Relaxed structures: FrLiHgSe2

In FrLiHgSe2, a fraction x of the Se atoms was replaced by Te. Every composition used one cell of 10 atoms with 4 of these sites, and the atoms and the lattice relaxed.

FrLiHgSe2 (started in I-4m2), relaxed in mBEEF (VASP):
{"group": "F222", "cell": {"a": 6.275, "b": 6.288, "c": 15.273}, "sites": [["Fr", "4a", 0, 0, 0], ["Hg", "4d", 0.25, 0.25, 0.75], ["Li", "4c", 0.25, 0.25, 0.25], ["Se", "8g", 0, 0, 0.3487]]}

Fr2Li2Hg2TeSe3 (C2), relaxed in PBEsol (our DFT code):
{"group": "C2", "cell": {"a": 6.275, "b": 14.986, "c": 6.278, "beta": 90.37}, "sites": [["Fr", "2a", 0, 0.007, 0], ["Fr", "2b", 0, 0.5056, 0.5], ["Hg", "4c", 0.2477, 0.7484, 0.252], ["Li", "4c", 0.241, 0.745, 0.7411], ["Se", "2a", 0, 0.645, 0], ["Se", "2b", 0, 0.1448, 0.5], ["Se", "2b", 0, 0.8501, 0.5], ["Te", "2a", 0, 0.3608, 0]]}

FrLiHgTeSe (C2221), relaxed in PBEsol (our DFT code):
{"group": "C222_1", "cell": {"a": 6.386, "b": 15.209, "c": 6.358}, "sites": [["Fr", "4b", 0, 0.2508, 0.75], ["Hg", "4a", 0.2441, 0, 0], ["Li", "4a", 0.2302, 0, 0.5], ["Se", "4b", 0, 0.1008, 0.25], ["Te", "4b", 0, 0.3896, 0.25]]}

FrLiHgTeSe (C2221), relaxed in mBEEF (VASP):
{"group": "C222_1", "cell": {"a": 6.495, "b": 15.796, "c": 6.442}, "sites": [["Fr", "4b", 0, 0.2504, 0.75], ["Hg", "4a", 0.2493, 0.5, 0.5], ["Li", "4a", 0.2217, 0, 0.5], ["Se", "4b", 0, 0.0932, 0.25], ["Te", "4b", 0, 0.3954, 0.25]]}

Fr2Li2Hg2Te3Se (C2), relaxed in PBEsol (our DFT code):
{"group": "C2", "cell": {"a": 6.444, "b": 15.415, "c": 6.445, "beta": 90.38}, "sites": [["Fr", "2a", 0, 0.0039, 0], ["Fr", "2b", 0, 0.5032, 0.5], ["Hg", "4c", 0.2466, 0.749, 0.2471], ["Li", "4c", 0.2388, 0.745, 0.761], ["Se", "2a", 0, 0.6487, 0], ["Te", "2a", 0, 0.3581, 0], ["Te", "2b", 0, 0.14, 0.5], ["Te", "2b", 0, 0.858, 0.5]]}

FrLiHgTe2 (I-4m2), relaxed in r2SCAN (our DFT code):
{"group": "I-4m2", "cell": {"a": 4.688, "c": 16.009}, "sites": [["Fr", "2a", 0, 0, 0], ["Hg", "2c", 0, 0.5, 0.25], ["Li", "2d", 0, 0.5, 0.75], ["Te", "4e", 0, 0, 0.3549]]}
